Relaxed surfaces of CsRbSiO3 (C2/m)

Miller indices refer to the conventional cell with roughly a = 11.7 Å, b = 6.3 Å, c = 8.6 Å, beta = 126.3°. A slab's termination, or an adsorbate's site, needn't be the most stable one. Unless it was free, the lattice is the bulk crystal's, which may come from another functional.

A (001) slab (4 Cs, 12 O, 4 Rb and 4 Si atoms), relaxed in r2SCAN:
24
Lattice="6.2296 0 0 -3.1148 5.8474 0 0 0 27.8347" pbc="T T F"
Cs 0 3.609 8.136
O 3.115 4.21 8.228
O 0 0.962 9.228
Rb 3.115 1.582 9.418
Si 3.115 5.225 9.446
O -1.914 4.771 10.605
O 1.914 4.771 10.605
Si 3.115 4.298 11.732
Rb 0 2.072 11.99
O 3.115 2.714 11.966
Cs 0 5.638 12.871
O 3.115 5.227 13.032
O 0 3.231 14.803
Cs 3.115 2.82 14.964
Rb 0 0.538 15.844
O 0 5.743 15.868
Si 0 4.16 16.103
O -1.201 3.687 17.23
O 1.201 3.687 17.23
Rb 3.115 1.028 18.417
Si 0 3.233 18.389
O 0 1.649 18.606
O 0 4.248 19.607
Cs 3.115 4.848 19.698
